Relaxed surfaces of GaIn4As5 (I-4m2)

Miller indices refer to the conventional cell with roughly a = 4.2 Å, c = 30.0 Å. A slab's termination, or an adsorbate's site, needn't be the most stable one. Unless it was free, the lattice is the bulk crystal's, which may come from another functional.

A (1 1 10) slab (25 As, 5 Ga and 20 In atoms), relaxed in r2SCAN+rVV10:
50
Lattice="5.9865 0 0 0 21.218 0 0 0 23.0794" pbc="T T F"
As 4.414 6.298 6.947
As 4.401 10.642 6.895
As 4.375 14.992 6.967
As 4.575 1.894 7.101
As 4.286 19.263 7.328
In 5.677 8.481 7.628
In 5.647 12.813 7.637
In 5.711 4.165 7.716
In 5.638 17.098 7.82
Ga 5.683 21.144 7.97
In 3.145 10.66 9.234
In 3.155 2.013 9.341
In 3.184 6.358 9.301
As 1.643 8.501 9.35
As 1.624 12.815 9.345
In 3.121 14.982 9.311
As 1.685 4.198 9.419
As 1.627 21.083 9.449
Ga 3.099 19.082 9.493
As 1.586 17.109 9.561
As 4.617 6.386 11.54
In 0.146 8.554 11.517
As 4.562 10.682 11.481
In 0.094 12.834 11.489
As 4.559 15.002 11.548
Ga 0.078 16.995 11.54
As 4.559 18.989 11.532
As 4.562 2.091 11.598
In 0.146 4.219 11.562
In 0.094 21.157 11.591
As 1.586 16.881 13.518
As 1.627 12.908 13.63
Ga 3.099 14.908 13.587
As 1.643 4.272 13.73
As 1.685 8.575 13.66
In 3.155 10.759 13.739
As 1.624 21.176 13.734
In 3.145 2.112 13.845
In 3.184 6.415 13.778
In 3.121 19.009 13.768
Ga 5.683 12.846 15.109
In 5.638 16.892 15.259
In 5.711 8.608 15.363
In 5.647 21.178 15.442
In 5.677 4.292 15.451
As 4.286 14.727 15.751
As 4.575 10.878 15.978
As 4.414 6.475 16.133
As 4.375 18.999 16.113
As 4.401 2.13 16.185

A (100) slab (25 As, 5 Ga and 20 In atoms), relaxed in r2SCAN+rVV10:
50
Lattice="4.2331 0 0 0 30.0808 0 0 0 22.8062" pbc="T T F"
As 2.117 7.594 6.85
As 2.117 1.316 6.93
As 2.117 19.53 6.854
As 2.117 25.8 6.869
As 2.117 13.844 7.081
In 0 6.279 7.578
In 0 18.228 7.607
In 0 24.475 7.588
Ga 0 0.253 7.689
In 0 12.482 7.686
In 2.117 20.885 9.136
In 2.117 2.724 9.183
In 2.117 8.867 9.179
As 0 22.45 9.227
In 2.117 27.031 9.219
As 0 4.287 9.251
As 0 10.429 9.276
Ga 2.117 14.928 9.298
As 0 16.275 9.327
As 0 28.592 9.378
As 2.117 1.263 11.403
In 0 5.82 11.403
As 2.117 7.401 11.403
In 0 11.998 11.403
As 2.117 13.594 11.403
In 0 17.907 11.403
As 2.117 19.48 11.403
In 0 23.945 11.403
As 2.117 25.521 11.403
Ga 0 29.987 11.403
As 0 28.592 13.428
As 0 10.429 13.531
Ga 2.117 14.928 13.508
As 0 16.275 13.479
In 2.117 2.724 13.623
As 0 4.287 13.555
In 2.117 8.867 13.627
As 0 22.45 13.579
In 2.117 27.031 13.587
In 2.117 20.885 13.67
Ga 0 0.253 15.118
In 0 12.482 15.12
In 0 6.279 15.228
In 0 18.228 15.199
In 0 24.475 15.218
As 2.117 13.844 15.726
As 2.117 1.316 15.876
As 2.117 25.8 15.937
As 2.117 7.594 15.957
As 2.117 19.53 15.952

A (101) slab (15 As, 3 Ga and 12 In atoms), relaxed in r2SCAN+rVV10 with the first 10 atoms held:
30
Lattice="4.2331 0 0 -2.1165 15.1886 0 0 0 26.2677" pbc="T T F"
In 0 5.325 11.362
As 2.117 6.857 11.577
In 0 11.451 12.224
As 2.117 12.992 12.441
In 2.117 1.968 13.027
As 0 3.499 13.242
In 2.117 8.094 13.889
As 0 9.625 14.104
Ga 2.117 14.009 14.721
As 2.117 0.132 14.906
As 2.117 7.761 7.064
In 0 6.387 7.559
As 2.117 13.771 8.111
In 0 12.324 8.508
As 0 4.124 8.883
In 2.117 2.673 9.225
In 2.117 8.628 9.611
As 0 10.148 9.895
Ga 2.117 14.473 10.472
As 2.117 0.62 10.727
In 0 4.602 15.733
As 2.117 6.202 15.713
In 0 10.794 16.519
As 2.117 12.344 16.51
In 2.117 1.512 17.277
In 2.117 7.952 17.649
As 0 2.994 17.735
Ga 2.117 13.943 18.381
As 0 9.146 18.582
As 0 14.842 19.24
